Relaxed surfaces of CaCu3Co4O12 (Im-3)

Miller indices refer to the conventional cell with roughly a = 7.1 Å. A slab's termination, or an adsorbate's site, needn't be the most stable one. Unless it was free, the lattice is the bulk crystal's, which may come from another functional.

A (310) slab (5 Ca, 20 Co, 15 Cu and 60 O atoms, net moment 24.3 μB), relaxed in r2SCAN with the first 36 atoms held:
100
Lattice="7.0618 0 0 -3.5309 11.1657 0 0 0 26.9412" pbc="T T F"
O 0 0.226 11.875
O 3.531 3.903 12.01
O -1.354 7.749 11.976
O 1.354 7.749 11.976
O 2.283 1.545 12.203
O 4.779 1.545 12.203
Co 1.765 3.35 12.371
Co 5.296 3.35 12.371
Cu 0 8.933 12.371
Ca 3.531 8.933 12.371
O -1.248 5.155 12.539
O 1.248 5.155 12.539
O 0 2.796 12.732
O -1.354 10.117 12.766
O 1.354 10.117 12.766
O 3.531 6.473 12.867
Cu 0 1.117 13.488
Cu 3.531 1.117 13.488
Co -1.765 6.699 13.488
Co 1.765 6.699 13.488
O 0 6.926 14.108
O 2.176 3.282 14.209
O 4.885 3.282 14.209
O 3.531 10.603 14.243
O -2.283 8.244 14.436
O 2.283 8.244 14.436
Ca 0 4.466 14.604
Cu 3.531 4.466 14.604
Co -1.765 10.049 14.604
Co 1.765 10.049 14.604
O 2.283 0.688 14.772
O 4.779 0.688 14.772
O 2.176 5.65 14.999
O 4.885 5.65 14.999
O 0 9.496 14.965
O 0 2.007 15.1
O 2.141 5.298 7.54
O 4.921 5.298 7.54
Ca 0 6.456 7.81
Cu 3.531 6.461 7.943
O 0 4.167 8.348
O -2.181 7.646 8.318
O 2.181 7.646 8.318
Co 1.707 4.431 9.018
Co 5.355 4.431 9.018
O 0 8.017 9.429
Cu 3.531 10.654 9.454
O 3.531 4.565 9.596
O 1.292 0.929 9.68
O 5.77 0.929 9.68
Cu 0 9.767 9.664
Cu 0 2.162 10.1
O -1.287 5.966 10.051
O 1.287 5.966 10.051
Co -1.786 7.701 10.052
Co 1.786 7.701 10.052
O -2.032 9.638 10.074
O 2.032 9.638 10.074
Ca 3.531 2.27 10.246
O 1.376 3.33 10.468
O 5.686 3.33 10.468
O 3.531 0.104 10.584
O 3.531 7.296 10.558
Cu 3.531 5.562 11.242
Co 1.787 0.048 11.282
Co 5.275 0.048 11.282
Cu 0 5.608 11.3
Co 1.777 2.227 15.726
Co 5.285 2.227 15.726
Cu 0 7.792 15.8
Cu 3.531 7.789 15.766
O 3.531 2.374 16.405
O -2.197 9.966 16.369
O 2.197 9.966 16.369
O 0 6.099 16.652
Cu -3.531 11.164 16.71
O 1.271 3.778 16.753
O 5.791 3.778 16.753
Co 1.823 5.572 16.904
Co 5.238 5.572 16.904
Ca 0 11.134 16.877
O 1.352 1.145 17.14
O 5.71 1.145 17.14
O -2.25 7.345 17.076
O 2.25 7.345 17.076
O 3.531 4.995 17.514
O 0 8.648 17.502
Cu 0 3.239 18.03
Co -1.839 8.944 18.017
Co 1.839 8.944 18.017
Cu 3.531 3.225 18.146
O 3.531 9.05 18.553
O -1.359 10.465 18.898
O 1.359 10.465 18.898
O 3.531 1.558 19.008
Co 1.679 1.023 19.089
Co 5.382 1.023 19.089
O 1.373 2.768 19.168
O 5.688 2.768 19.168
O 0 0.597 19.457

A (301) slab (5 Ca, 20 Co, 15 Cu and 60 O atoms, net moment 21 μB), relaxed in r2SCAN with the first 38 atoms held:
100
Lattice="7.0618 0 0 3.5309 11.1657 0 0 0 26.412" pbc="T T F"
O 2.283 0.168 11.288
O 4.779 0.168 11.288
O 7.062 4.827 11.413
O 3.531 8.437 11.75
Ca 3.531 2.233 11.976
Cu 7.062 2.233 11.976
Co 5.296 7.816 11.976
Co 8.827 7.816 11.976
O 7.062 7.195 12.203
O 3.531 10.805 12.539
O 2.283 4.298 12.665
O 4.779 4.298 12.665
O 5.707 9.327 13.025
O 8.416 9.327 13.025
Co 1.765 0 13.093
Co 5.296 0 13.093
Cu 3.531 5.583 13.093
Cu 7.062 5.583 13.093
O 1.354 1.838 13.16
O 5.707 1.838 13.16
O 2.283 6.868 13.521
O 4.779 6.868 13.521
O 3.531 0.361 13.646
O 7.062 3.97 13.983
Co 1.765 3.35 14.209
Co 5.296 3.35 14.209
Ca 3.531 8.933 14.209
Cu 7.062 8.933 14.209
O 3.531 2.729 14.436
O 7.062 6.339 14.772
O 4.779 10.997 14.898
O 9.345 10.997 14.898
Cu 3.531 1.117 15.326
Cu 7.062 1.117 15.326
O 2.176 4.861 15.259
O 4.885 4.861 15.259
Co 5.296 6.699 15.326
Co 8.827 6.699 15.326
Ca 7.044 0.555 7.449
O 7.052 9.078 7.918
O 1.316 2.2 8.156
O 5.801 2.202 8.216
Cu 7.052 10.905 8.277
O 4.901 7.251 8.417
O 9.205 7.261 8.415
O 5.31 10.815 8.413
O 8.793 10.829 8.386
Cu 7.066 3.421 8.67
Co 5.227 8.916 8.665
Co 8.878 8.928 8.657
Cu 2.799 3.243 8.775
O 8.46 4.586 9.037
O 3.526 1.446 9.122
O 5.848 4.664 9.143
O 3.521 9.285 9.163
Cu 3.523 6.741 9.597
Co 1.679 1.112 9.73
Co 5.363 1.19 9.699
Ca 7.073 6.634 9.676
O 7.041 0.543 9.972
O 3.552 4.044 10.295
O 5.828 8.762 10.482
O 8.3 8.772 10.485
O 1.394 2.611 10.821
O 5.645 2.618 10.832
Co 5.296 4.457 10.819
O 2.137 6.339 10.825
O 4.895 6.323 10.827
Co 1.774 4.489 10.883
Cu 3.512 10.061 10.864
Cu 7.062 10.031 10.955
O 5.677 8.553 15.372
O 8.447 8.553 15.372
O 1.245 2.402 15.686
O 5.826 2.409 15.688
O 3.531 7.02 15.903
O 7.062 10.61 16.087
Ca 7.059 4.415 16.444
Cu 3.531 4.373 16.498
Co 5.336 10.073 16.517
Co 8.788 10.075 16.517
O 3.533 9.453 16.708
O 3.535 1.9 17.005
O 5.807 6.588 17.099
O 8.317 6.588 17.101
O 1.423 0.399 17.548
O 5.654 0.399 17.545
Co 1.704 2.088 17.538
Co 5.346 2.086 17.537
Cu 7.062 7.907 17.484
Cu 3.538 7.85 17.638
O 2.165 3.934 17.771
O 4.893 3.932 17.773
O 5.743 9.092 17.905
O 8.379 9.095 17.904
O 7.062 2.551 18.102
Co 1.772 5.583 18.628
Co 5.302 5.578 18.636
O 3.534 6.319 18.792
O 7.06 5.438 19.135
